Relaxed crystal structures

Nb3Mn3Si2B (P-62m), relaxed in r2SCAN:
{"group": "P-62m", "cell": {"a": 6.361, "c": 3.433}, "sites": [["Nb", "3g", 0.6033, 0, 0.5], ["Mn", "3f", 0.2328, 0, 0], ["Si", "2c", "1/3", "2/3", 0], ["B", "1b", 0, 0, 0.5]]}

Nb3Mn3GeSiB (P-6), relaxed in r2SCAN:
{"group": "P-6", "cell": {"a": 6.432, "c": 3.454}, "sites": [["Nb", "3k", 0.6016, 0.9948, 0.5], ["Mn", "3j", 0.231, 0.9972, 0], ["Si", "1c", "1/3", "2/3", 0], ["Ge", "1e", "2/3", "1/3", 0], ["B", "1b", 0, 0, 0.5]]}

Nb6Mn6BeSi4B (P-62m), relaxed in r2SCAN:
{"group": "P-62m", "cell": {"a": 6.41, "c": 6.956}, "sites": [["Nb", "3f", 0.6007, 0, 0], ["Nb", "3g", 0.5908, 0, 0.5], ["Mn", "6i", 0.2362, 0, 0.2424], ["Si", "4h", "1/3", "2/3", 0.249], ["B", "1a", 0, 0, 0], ["Be", "1b", 0, 0, 0.5]]}

Nb3Mn3BeSiP (P-6), relaxed in r2SCAN:
{"group": "P-6", "cell": {"a": 6.456, "c": 3.444}, "sites": [["Nb", "3k", 0.5939, 0.0053, 0.5], ["Mn", "3j", 0.2408, -0.0005, 0], ["Si", "1c", "1/3", "2/3", 0], ["P", "1e", "2/3", "1/3", 0], ["Be", "1b", 0, 0, 0.5]]}

Nb6Mn6BeSi4C (P-62m), relaxed in r2SCAN:
{"group": "P-62m", "cell": {"a": 6.374, "c": 6.878}, "sites": [["Nb", "3f", 0.6078, 0, 0], ["Nb", "3g", 0.5933, 0, 0.5], ["Mn", "6i", 0.2334, 0, 0.2375], ["Si", "4h", "1/3", "2/3", 0.248], ["C", "1a", 0, 0, 0], ["Be", "1b", 0, 0, 0.5]]}

Nb6Mn6BeSi3BP (P3), relaxed in r2SCAN:
{"group": "P3", "cell": {"a": 6.378, "c": 6.95}, "sites": [["Nb", "3d", 0.6019, 0.0035, 0.002], ["Nb", "3d", 0.5921, 0.0032, 0.4976], ["Mn", "3d", 0.2372, 0.001, 0.2422], ["Mn", "3d", 0.2362, 0.0004, 0.7578], ["Si", "1b", "1/3", "2/3", 0.2488], ["Si", "1b", "1/3", "2/3", 0.751], ["P", "1c", "2/3", "1/3", 0.2495], ["Si", "1c", "2/3", "1/3", 0.7505], ["B", "1a", 0, 0, 0.0007], ["Be", "1a", 0, 0, 0.4995]]}

Nb12Mn12Ge3Si5B4 (P-6), relaxed in r2SCAN:
{"group": "P-6", "cell": {"a": 6.418, "c": 13.804}, "sites": [["Nb", "6l", 0.6022, 0.9981, 0.1235], ["Nb", "6l", 0.6014, 0.9945, 0.3746], ["Mn", "3j", 0.2348, 1.001, 0], ["Mn", "6l", 0.2307, 0.997, 0.2493], ["Mn", "3k", 0.231, 0.9974, 0.5], ["Si", "1c", "1/3", "2/3", 0], ["Si", "2h", "1/3", "2/3", 0.2488], ["Si", "1d", "1/3", "2/3", 0.5], ["Si", "1e", "2/3", "1/3", 0], ["Ge", "2i", "2/3", "1/3", 0.2499], ["Ge", "1f", "2/3", "1/3", 0.5], ["B", "2g", 0, 0, 0.1241], ["B", "2g", 0, 0, 0.3746]]}

Nb3Mn3GeSiB (P-6), relaxed in PBEsol:
{"group": "P-6", "cell": {"a": 6.317, "c": 3.33}, "sites": [["Nb", "3k", 0.6114, 0.9938, 0.5], ["Mn", "3j", 0.2245, 0.9954, 0], ["Si", "1c", "1/3", "2/3", 0], ["Ge", "1e", "2/3", "1/3", 0], ["B", "1b", 0, 0, 0.5]]}
